Relaxed structures: F-43m AlAs(110) on P-3m1 BaMg2Bi2(10-11)

4 cells of AlAs(110) on 2 of BaMg2Bi2(10-11), with [1-11] along [2-1-1-3]; the film is strained by +4.0% and −4.8% in the plane and −0.6% along its normal. The learned potential PET-MAD placed the film on the substrate, for up to three pairs of terminations. DFT then relaxed up to 6 Å on each side of the interface, with the rest of the substrate held and the rest of the film rigid, and the same atoms of each slab alone.

The interface (36 Al, 36 As, 12 Ba, 24 Bi and 24 Mg atoms), relaxed in r2SCAN+rVV10:
132
Lattice="2.4302 9.2601 0 -9.721 0 0 0 0 51.84" pbc="T T F"
Mg -7.295 4.896 6.748
Mg -2.434 4.896 6.748
Bi -4.862 6.357 7.038
Bi -0.002 6.357 7.038
Ba -7.292 8.946 7.324
Ba -2.431 8.946 7.324
Bi -7.293 2.222 7.568
Bi -2.432 2.222 7.568
Mg -4.862 3.629 8.469
Mg -0.002 3.629 8.469
Mg -4.859 6.782 9.973
Mg 0.001 6.782 9.973
Bi -7.291 8.273 10.826
Bi -2.431 8.273 10.826
Ba -7.291 1.607 11.109
Ba -2.43 1.607 11.109
Bi -4.861 4.191 11.366
Bi 0 4.191 11.366
Mg -7.291 5.658 12.192
Mg -2.43 5.658 12.192
Mg -7.291 8.728 13.775
Mg -2.43 8.728 13.775
Bi -7.291 0.936 14.602
Bi -2.43 0.936 14.602
Ba -4.86 3.52 14.858
Ba 0 3.52 14.858
Bi -7.291 6.104 15.115
Bi -2.43 6.104 15.115
Mg -4.861 7.572 15.941
Mg 0 7.572 15.941
Mg -7.291 1.382 17.525
Mg -2.43 1.382 17.525
Bi -4.86 2.849 18.351
Bi 0 2.849 18.351
Ba -7.291 5.433 18.608
Ba -2.43 5.433 18.608
Bi -4.86 8.017 18.864
Bi 0 8.017 18.864
Mg -4.861 0.225 19.69
Mg 0 0.225 19.69
Mg -4.86 3.295 21.274
Mg 0 3.295 21.274
Bi -7.291 4.763 22.1
Bi -2.43 4.763 22.1
Ba -4.818 7.306 22.408
Ba -0.02 7.364 22.371
Bi 0.073 0.581 22.566
Bi -4.895 0.639 22.657
Mg -2.381 2.015 23.205
Mg -7.296 2.119 23.328
Mg -2.425 5.085 24.952
Mg -7.34 5.34 25.135
Bi -0.211 6.824 25.866
Bi -2.272 2.259 25.976
Ba -7.166 9.082 26.171
Bi -7.509 2.698 26.266
Bi -4.694 6.399 26.32
Mg -4.757 3.559 26.448
Ba -4.983 0.057 26.605
Mg -0.256 4.042 26.926
As -7.465 0.236 28.938
Al -3.889 5.053 28.944
Al -0.51 7.02 28.928
As 1.874 7.144 28.867
As -4.538 2.674 28.967
Al -6.927 2.579 29.089
As -1.459 4.842 29.063
Al -7.246 9.251 29.74
As -1.667 8.418 30.749
Al -3.605 1.539 30.913
Al -4.12 8.445 30.939
As -7.854 3.841 30.975
As -4.731 6.111 30.987
Al -7.156 6.166 30.984
As -1.166 1.53 31.089
Al -0.55 3.876 31.063
As -7.462 0.321 32.947
Al -6.904 2.688 32.947
Al -0.834 7.359 32.889
Al -0.19 0.344 33.024
As -4.461 2.622 32.953
Al -3.855 4.972 32.968
As -1.431 5.007 33.023
As 1.611 7.267 32.968
Al -3.551 1.527 34.955
As -1.113 1.491 34.955
As -7.796 3.806 34.955
Al -0.514 3.842 34.955
As -4.758 6.121 34.955
Al -7.197 6.157 34.955
As -1.72 8.436 34.955
Al -4.159 8.472 34.955
As -7.492 0.334 36.947
Al -0.21 0.369 36.947
As -4.454 2.649 36.947
Al -6.893 2.684 36.947
Al -3.855 4.999 36.947
As -1.416 4.964 36.947
Al -0.817 7.314 36.947
As 1.621 7.279 36.947
Al -3.551 1.527 38.94
As -1.113 1.491 38.94
As -7.796 3.806 38.94
Al -0.514 3.842 38.94
As -4.758 6.121 38.94
Al -7.197 6.157 38.94
As -1.72 8.436 38.94
Al -4.159 8.472 38.94
As -7.475 0.315 40.946
Al -0.201 0.359 40.91
As -4.437 2.63 40.946
Al -6.884 2.674 40.91
As -1.4 4.945 40.946
Al -3.846 4.989 40.91
Al -0.808 7.304 40.91
As 1.638 7.26 40.946
As -1.118 1.496 42.898
As -7.801 3.811 42.898
As -4.763 6.126 42.898
As -1.726 8.441 42.898
Al -3.563 1.536 43.01
Al -0.525 3.851 43.01
Al -7.208 6.166 43.01
Al -4.17 8.481 43.01
Al -9.662 0.015 44.407
Al -6.624 2.33 44.407
Al -3.586 4.645 44.407
Al -0.548 6.96 44.407
As -7.396 0.197 45.112
As -4.358 2.512 45.112
As -1.32 4.827 45.112
As 1.718 7.142 45.112

The strained slab of F-43m AlAs(110) alone (36 Al and 36 As atoms), relaxed in r2SCAN+rVV10:
72
Lattice="2.4302 9.2601 0 -9.721 0 0 0 0 30.24" pbc="T T F"
As -7.394 0.194 6.945
As -4.356 2.508 6.945
As -1.319 4.823 6.945
As 1.719 7.139 6.945
Al -9.662 0.013 7.655
Al -6.624 2.328 7.656
Al -3.587 4.642 7.656
Al -0.55 6.958 7.655
Al -3.561 1.528 9.055
Al -0.523 3.844 9.055
Al -7.206 6.159 9.055
Al -4.168 8.473 9.055
As -1.118 1.49 9.163
As -7.801 3.805 9.164
As -4.764 6.12 9.164
As -1.726 8.435 9.163
As -7.471 0.304 11.116
As -4.434 2.619 11.116
As -1.397 4.934 11.116
As 1.641 7.25 11.117
Al -0.198 0.351 11.158
Al -6.882 2.666 11.158
Al -3.844 4.98 11.158
Al -0.806 7.295 11.158
Al -3.547 1.516 13.129
As -1.109 1.48 13.129
As -7.792 3.795 13.129
Al -0.51 3.831 13.129
Al -7.193 6.146 13.129
As -4.754 6.11 13.129
As -1.716 8.425 13.129
Al -4.155 8.461 13.129
As -7.488 0.323 15.121
Al -0.206 0.358 15.121
As -4.45 2.638 15.121
Al -6.889 2.673 15.121
Al -3.851 4.988 15.121
As -1.412 4.953 15.121
Al -0.813 7.303 15.121
As 1.625 7.268 15.121
Al -3.547 1.516 17.114
As -1.109 1.48 17.113
As -7.792 3.795 17.113
Al -0.51 3.831 17.114
Al -7.193 6.146 17.114
As -4.754 6.11 17.113
As -1.716 8.425 17.113
Al -4.155 8.461 17.114
As -7.471 0.304 19.12
Al -0.197 0.348 19.084
As -4.433 2.619 19.12
Al -6.88 2.663 19.084
As -1.396 4.934 19.12
Al -3.842 4.978 19.084
As 1.642 7.249 19.12
Al -0.805 7.293 19.084
As -1.114 1.485 21.072
As -7.797 3.8 21.072
As -4.759 6.115 21.072
As -1.722 8.43 21.072
Al -3.559 1.525 21.184
Al -0.521 3.84 21.184
Al -7.204 6.155 21.184
Al -4.167 8.47 21.184
Al -9.658 0.004 22.581
Al -6.62 2.319 22.581
Al -3.582 4.634 22.581
Al -0.545 6.949 22.581
As -7.392 0.186 23.285
As -4.354 2.501 23.285
As -1.316 4.816 23.285
As 1.722 7.131 23.285
